Relaxed surfaces of SiGe2Se6 (I-42d)

Miller indices refer to the conventional cell with roughly a = 5.8 Å, c = 28.9 Å. A slab's termination, or an adsorbate's site, needn't be the most stable one. Unless it was free, the lattice is the bulk crystal's, which may come from another functional.

A (116) slab (16 Ge, 48 Se and 8 Si atoms), relaxed in r2SCAN+rVV10 with the first 18 atoms held:
72
Lattice="8.2007 0 0 0 18.7861 0 0 0 26.2683" pbc="T T F"
Se 2.052 3.588 13.049
Se 8.199 12.982 13.049
Se 4.119 6.694 13.148
Se 8.182 6.718 13.12
Se 2.069 16.111 13.12
Se 6.132 16.087 13.148
Se 4.173 0.477 13.166
Se 8.128 0.48 13.162
Se 6.148 3.493 13.159
Se 2.123 9.873 13.162
Se 6.078 9.87 13.166
Se 4.102 12.886 13.159
Si 6.151 1.338 13.909
Ge 4.1 4.45 13.892
Ge 6.151 7.62 13.926
Si 4.1 10.732 13.909
Ge 6.151 13.843 13.892
Ge 4.1 17.014 13.926
Se 7.448 5.748 6.443
Se 2.803 15.141 6.443
Se 6.461 3.676 7.104
Se 3.893 6.416 7.146
Se 6.386 9.141 7.102
Se 3.79 13.069 7.104
Se 6.358 15.809 7.146
Se 3.865 18.534 7.102
Ge 4.036 4.01 7.344
Ge 6.214 13.403 7.344
Si 6.008 6.98 7.708
Si 4.242 16.373 7.708
Ge 5.41 1.174 8.277
Ge 4.841 10.567 8.277
Se 3.948 3.307 9.888
Se 6.103 6.396 9.938
Se 3.983 9.116 9.949
Se 6.303 12.7 9.888
Se 4.148 15.789 9.938
Se 6.268 18.509 9.949
Se 1.957 6.176 10.042
Se 0.093 15.569 10.042
Se 1.998 0.053 10.118
Se 8.17 3.161 10.085
Se 0.052 9.446 10.118
Se 2.081 12.554 10.085
Si 1.983 4.012 10.743
Si 0.068 13.405 10.743
Ge 8.113 0.896 10.83
Ge 8.151 7.186 10.79
Ge 2.138 10.289 10.83
Ge 2.1 16.579 10.79
Se 2.017 0.847 15.87
Ge 1.541 4.77 15.895
Se 0.033 10.24 15.87
Ge 0.509 14.163 15.895
Se 6.15 0.902 16.153
Se 3.811 4.027 16.179
Se 4.101 10.295 16.153
Se 6.44 13.42 16.179
Se 6.264 7.14 16.274
Se 3.987 16.533 16.274
Se 1.972 7.069 16.366
Se 0.079 16.462 16.366
Si 0.015 8.158 16.828
Si 2.035 17.551 16.828
Ge 0.09 1.502 17.034
Ge 1.96 10.895 17.034
Se 0.087 3.833 17.529
Se 1.963 13.226 17.529
Se 8.176 0.167 19.04
Se 2.075 9.56 19.04
Se 8.131 8.613 19.078
Se 2.12 18.007 19.078

A (103) slab (24 Ge, 72 Se and 12 Si atoms), relaxed in r2SCAN+rVV10:
108
Lattice="5.7988 0 0 0 33.3024 0 0 0 28.7341" pbc="T T F"
Se 0.654 15.43 7.005
Se 4.585 22.332 6.955
Se 3.493 32.135 6.997
Se 1.404 1.587 8.032
Se 4.41 18.22 8.004
Se 4.472 7.312 8.275
Se 1.472 13.476 8.284
Se 1.412 23.895 8.261
Se 4.302 30.131 8.28
Ge 0.261 5.529 8.7
Ge 3.159 22.243 8.718
Si 5.658 16.5 8.816
Si 2.686 33.162 8.811
Se 1.615 20.458 9.08
Se 4.464 3.853 9.243
Se 1.723 9.208 9.392
Se 4.498 25.884 9.381
Ge 5.393 28.067 9.647
Ge 2.587 11.41 9.708
Ge 2.904 18.639 9.8
Ge 5.741 1.965 9.868
Se 4.203 15.093 9.903
Se 1.239 31.76 9.906
Si 3.089 7.504 10.071
Ge 5.744 13.357 10.126
Si 0.036 24.157 10.081
Ge 2.774 30.012 10.123
Se 4.821 11.157 10.351
Se 1.803 27.839 10.389
Se 4.169 0.317 10.513
Se 1.359 16.968 10.488
Se 1.711 5.766 10.631
Se 4.402 22.52 10.74
Se 1.386 2.173 11.735
Se 4.307 18.862 11.707
Se 1.458 24.501 11.83
Se 4.46 7.835 11.859
Se 1.42 13.491 12.031
Se 4.28 30.137 12.003
Se 4.361 4.279 13.068
Se 1.566 9.822 13.15
Se 1.434 20.959 13.062
Se 4.394 26.48 13.161
Se 4.448 15.355 13.334
Se 1.529 31.996 13.353
Ge 0.011 2.48 13.625
Ge 2.911 19.17 13.582
Ge 3.018 8.045 13.732
Ge 0.044 24.702 13.727
Si 0.065 13.655 13.878
Si 2.948 30.288 13.872
Se 1.588 6.243 14.331
Se 1.501 17.415 14.344
Se 4.4 0.737 14.39
Se 4.487 11.909 14.403
Se 4.446 22.897 14.38
Se 1.547 28.558 14.354
Si 2.965 4.498 14.856
Si 0.049 21.167 14.863
Ge 0.119 10.107 15.002
Ge 2.944 26.752 15.007
Ge 2.91 15.672 15.109
Ge 0.012 32.284 15.152
Se 1.549 2.797 15.4
Se 4.428 19.459 15.381
Se 4.465 8.33 15.584
Se 1.494 24.975 15.573
Se 1.461 13.874 15.666
Se 4.333 30.495 15.672
Se 4.32 4.662 16.703
Se 1.38 21.317 16.732
Se 1.56 10.317 16.875
Se 4.358 26.954 16.904
Se 4.286 15.979 16.999
Se 1.408 32.593 17.027
Se 1.503 28.935 17.995
Se 4.61 12.386 18.103
Se 4.259 1.184 18.246
Se 1.269 17.835 18.221
Se 4.702 23.615 18.345
Se 1.922 6.995 18.383
Ge 2.845 4.796 18.608
Ge 5.674 21.442 18.611
Si 0.19 10.648 18.663
Si 2.935 27.298 18.653
Se 1.304 3.059 18.832
Se 4.139 19.695 18.828
Ge 2.841 16.187 18.866
Ge 0.004 32.816 18.934
Ge 5.486 6.742 19.026
Ge 2.493 23.388 19.087
Se 4.623 8.944 19.342
Se 1.599 25.571 19.353
Se 1.565 14.3 19.491
Se 4.514 30.997 19.654
Si 2.759 1.653 19.918
Si 5.586 18.292 19.923
Ge 3.161 12.624 20.034
Ge 0.26 29.212 20.016
Se 4.371 4.676 20.45
Se 1.573 10.84 20.459
Se 1.403 21.324 20.454
Se 4.311 27.559 20.473
Se 4.304 16.565 20.702
Se 1.511 33.234 20.73
Se 3.554 2.722 21.73
Se 0.594 19.32 21.737
Se 1.686 29.123 21.779

A (116) slab (16 Ge, 48 Se and 8 Si atoms), relaxed in r2SCAN+rVV10 with the first 18 atoms held:
72
Lattice="8.2007 0 0 0 18.7861 0 0 0 26.2963" pbc="T T F"
Se 8.199 2.242 13.077
Se 2.069 5.372 13.148
Se 2.052 11.635 13.077
Se 8.182 14.765 13.148
Se 4.102 2.146 13.187
Se 6.132 5.348 13.176
Se 4.173 8.524 13.194
Se 8.128 8.527 13.19
Se 6.148 11.54 13.187
Se 4.119 14.741 13.176
Se 2.123 17.92 13.19
Se 6.078 17.917 13.194
Ge 6.151 3.103 13.92
Si 6.151 9.385 13.937
Ge 4.1 12.496 13.92
Si 4.1 18.778 13.937
Ge 4.1 6.274 13.954
Ge 6.151 15.667 13.954
Se 7.84 1.606 6.39
Se 2.819 4.405 6.425
Se 7.519 13.768 6.537
Se 6.435 17.246 6.948
Se 3.898 2.329 7.12
Se 6.385 5.155 7.076
Se 6.511 11.677 7.067
Se 4.168 7.846 7.159
Se 3.89 14.28 7.255
Ge 6.302 2.741 7.482
Si 5.98 15.158 7.535
Ge 6.626 7.864 7.631
Si 4.222 5.652 7.657
Ge 4.915 18.758 8.232
Ge 4.939 12.597 8.55
Se 6.009 14.556 9.83
Se 6.184 2.078 9.901
Se 4.218 5.049 9.901
Se 3.871 11.024 9.876
Se 3.967 17.261 9.855
Se 1.996 8.014 10.02
Se 6.131 8.158 9.995
Se 1.984 14.195 10.049
Se 1.975 1.79 10.065
Se 0.106 4.823 10.096
Se 0.082 11.169 10.104
Se 0.064 17.406 10.063
Si 8.199 2.659 10.817
Ge 2.173 5.759 10.802
Ge 8.17 8.891 10.835
Ge 0.006 15.184 10.849
Si 2.015 12.058 10.854
Ge 2.121 18.347 10.855
Se 0.101 5.97 15.512
Se 8.175 18.309 15.781
Se 1.93 15.204 16.055
Se 6.248 8.866 16.18
Se 4.03 12.143 16.228
Se 4.058 18.413 16.178
Se 6.355 2.845 16.341
Se 0.079 12.113 16.258
Se 6.268 15.269 16.306
Se 2.183 2.621 16.364
Se 3.894 5.916 16.352
Ge 0.111 9.901 16.52
Ge 0.239 3.949 16.76
Si 0.086 16.262 16.787
Ge 1.866 0.328 16.875
Si 1.734 6.499 16.958
Se 2.012 8.795 17.255
Ge 2.133 13.158 17.447
Se 1.013 5.212 18.722
Se 8.172 16.783 19.026
Se 1.903 18.127 19.072

A (001) slab (8 Ge, 24 Se and 4 Si atoms), relaxed in r2SCAN+rVV10:
36
Lattice="5.7988 0 0 0 11.5975 0 0 0 28.0987" pbc="T T F"
Se 1.003 2.09 6.784
Se 5.029 3.648 6.826
Ge 3.027 2.816 8.092
Ge 1.588 7.884 9.015
Se 4.108 7.446 9.234
Se 1.335 10.299 9.221
Se 4.224 1.153 9.28
Se 1.808 4.406 9.378
Si 3.289 5.754 10.44
Si 2.757 11.501 10.485
Se 4.643 4.345 11.563
Se 1.481 1.391 11.669
Se 1.823 7.136 11.651
Se 4.172 10.175 11.718
Ge 5.727 0.006 12.809
Ge 0.203 5.787 12.853
Se 1.664 4.349 14.049
Se 4.457 7.143 14.012
Se 1.324 10.148 14.049
Se 4.457 1.555 14.086
Ge 0.203 2.911 15.246
Ge 5.727 8.693 15.29
Se 1.823 1.562 16.448
Se 1.481 7.308 16.429
Se 4.172 10.12 16.381
Se 4.643 4.353 16.535
Si 2.757 8.795 17.614
Si 3.289 2.944 17.659
Se 1.808 4.292 18.72
Se 4.224 7.545 18.819
Se 4.108 1.252 18.864
Se 1.335 9.997 18.878
Ge 1.588 0.814 19.083
Ge 3.027 5.882 20.006
Se 5.029 5.05 21.273
Se 1.003 6.608 21.315

A (110) slab (12 Ge, 36 Se and 6 Si atoms), relaxed in r2SCAN+rVV10:
54
Lattice="8.2007 0 0 -4.1003 14.1987 0 0 0 28.1052" pbc="T T F"
Se -0.645 7.037 7.374
Se 4.001 11.091 8.057
Ge 1.479 3.068 8.69
Se 4.296 5.815 8.881
Se 0.11 10.725 8.931
Se -0.106 1.239 8.974
Se 0.128 5.571 9.186
Si -1.867 6.741 9.22
Ge 2.285 11.594 9.258
Se -2.159 8.324 10.803
Ge -0.088 9.501 10.944
Se -2.209 13.173 10.937
Si 8.12 0.13 10.952
Se 2.034 3.379 11.028
Se 6.005 3.511 11.031
Ge 3.965 4.712 10.991
Se 1.965 8.31 11.022
Se 2.043 13.14 10.982
Se -0.057 1.201 12.973
Se 0.007 6.009 13.031
Se 3.975 6.029 12.966
Si 1.986 7.142 12.989
Se -0.104 10.715 12.973
Se 4.069 10.73 12.996
Ge -2.113 11.968 12.982
Se 4.055 1.183 13.149
Ge 6.099 2.389 13.099
Se 2.005 8.282 14.956
Ge 4.049 9.488 15.007
Si 4.036 0.043 15.116
Se 1.946 3.616 15.132
Se 6.119 3.631 15.11
Ge -0.063 4.868 15.124
Se -2.107 8.3 15.132
Se -2.043 13.108 15.074
Se 1.924 13.129 15.139
Se 4.015 1.211 17.083
Se 4.093 6.04 17.123
Se -0.016 10.478 17.078
Se 3.955 10.611 17.074
Ge 1.915 11.811 17.114
Ge 1.962 2.402 17.161
Se -0.159 6.073 17.169
Si 6.07 7.229 17.153
Se -0.109 1.225 17.302
Ge 4.335 4.494 18.847
Se -1.923 12.67 18.92
Si -3.917 13.84 18.885
Se -2.157 8.338 19.132
Se 2.16 3.625 19.174
Se 2.245 12.915 19.225
Ge -0.572 10.167 19.415
Se 6.051 3.992 20.048
Se -2.695 14.136 20.731
